Relaxed structures: Fm-3m Cs2PbCl6(111) on P-3m1 SnS2(0001)

1 cell of Cs2PbCl6(111) on 4 of SnS2(0001), with [1-10] along [11-20]; the film is strained by −0.1% and −0.1% in the plane and +0.3% along its normal. The learned potential PET-MAD placed the film on the substrate, for up to three pairs of terminations. DFT then relaxed up to 6 Å on each side of the interface, with the rest of the substrate held and the rest of the film rigid, and the same atoms of each slab alone.

The interface (24 Cl, 8 Cs, 4 Pb, 32 S and 16 Sn atoms), relaxed in r2SCAN+rVV10:
84
Lattice="7.3279 0 0 -3.6639 6.3461 0 0 0 60.48" pbc="T T F"
S 1.834 1.06 7.829
S 5.498 1.06 7.829
S 0.002 4.234 7.829
S 3.666 4.234 7.829
Sn 0.002 0.003 9.294
Sn 3.666 0.003 9.294
Sn -1.83 3.176 9.294
Sn 1.834 3.176 9.294
S 0 2.118 10.757
S 3.664 2.118 10.757
S -1.832 5.291 10.757
S 1.832 5.291 10.757
S 1.832 1.058 13.754
S 5.496 1.058 13.754
S 0 4.231 13.754
S 3.664 4.231 13.754
Sn 0 0 15.218
Sn 3.664 0 15.218
Sn -1.832 3.173 15.218
Sn 1.832 3.173 15.218
S 0 2.115 16.682
S 3.664 2.115 16.682
S -1.832 5.288 16.682
S 1.832 5.288 16.682
S 1.832 1.058 19.682
S 5.496 1.058 19.682
S 0 4.231 19.682
S 3.664 4.231 19.682
Sn 0 0 21.146
Sn 3.664 0 21.146
Sn -1.832 3.173 21.146
Sn 1.832 3.173 21.146
S 0 2.115 22.61
S 3.664 2.115 22.61
S -1.832 5.288 22.61
S 1.832 5.288 22.61
S 1.815 1.051 25.598
S 5.459 1.053 25.597
S -0.025 4.218 25.628
S 3.637 4.207 25.599
Sn 3.636 6.334 27.03
Sn 1.812 3.155 27.076
Sn 5.462 3.157 27.076
Sn -0.027 6.342 27.076
S -0.031 2.088 28.524
S 3.635 2.102 28.546
S -1.874 5.283 28.523
S 1.814 5.283 28.523
Cl 5.45 3.164 31.644
Cl 1.759 3.163 31.655
Cl -0.063 6.313 31.651
Cs 3.602 6.326 31.726
Pb -0.065 4.212 33.075
Cl -0.071 2.145 34.572
Cs 3.59 2.087 34.633
Cl -1.859 5.238 34.572
Cl 1.713 5.246 34.579
Cs -0.1 4.189 37.63
Cl 1.79 1.014 37.656
Cl 5.37 1.062 37.656
Cl 3.535 4.142 37.651
Pb 3.566 2.075 39.13
Cl 3.594 0.009 40.609
Cl 1.761 3.08 40.606
Cl 5.337 3.137 40.608
Cs 3.564 6.305 40.632
Cs 3.564 2.074 43.641
Cl -0.129 2.027 43.662
Cl 1.79 5.245 43.667
Cl -1.958 5.293 43.667
Pb 3.566 6.305 45.14
Cl 1.673 1.022 46.618
Cl 5.425 0.965 46.616
Cs -0.1 4.189 46.643
Cl 3.594 4.24 46.619
Cs 3.564 6.307 49.64
Cl 5.444 3.149 49.709
Cl 1.69 3.167 49.71
Cl -0.11 6.258 49.705
Pb -0.103 4.193 51.204
Cs 3.566 2.073 52.578
Cl -1.917 5.231 52.643
Cl 1.702 5.247 52.643
Cl -0.097 2.107 52.651

The strained slab of Fm-3m Cs2PbCl6(111) alone (24 Cl, 8 Cs and 4 Pb atoms), relaxed in r2SCAN+rVV10:
36
Lattice="7.3279 0 0 -3.6639 6.3461 0 0 0 34.56" pbc="T T F"
Cl 1.717 3.149 6.792
Cl 5.41 3.143 6.792
Cl -0.107 6.294 6.79
Cs 3.562 6.31 6.879
Pb -0.102 4.196 8.213
Cl -0.097 2.133 9.72
Cl -1.892 5.224 9.72
Cl 1.682 5.233 9.719
Cs 3.563 2.078 9.78
Cl 1.79 1.014 12.796
Cl 5.37 1.062 12.796
Cl 3.535 4.142 12.791
Cs -0.1 4.189 12.77
Pb 3.566 2.075 14.27
Cl 3.594 0.009 15.749
Cl 1.761 3.08 15.745
Cl 5.337 3.137 15.748
Cs 3.564 6.305 15.772
Cl -0.129 2.027 18.802
Cs 3.564 2.074 18.781
Cl 1.79 5.245 18.807
Cl -1.958 5.293 18.807
Pb 3.566 6.305 20.28
Cl 1.673 1.022 21.758
Cl 5.425 0.965 21.756
Cs -0.1 4.189 21.783
Cl 3.594 4.24 21.759
Cl 5.444 3.149 24.849
Cl 1.69 3.167 24.85
Cl -0.11 6.258 24.845
Cs 3.564 6.307 24.78
Pb -0.103 4.193 26.344
Cs 3.566 2.073 27.718
Cl -0.097 2.107 27.791
Cl -1.917 5.231 27.783
Cl 1.702 5.247 27.783
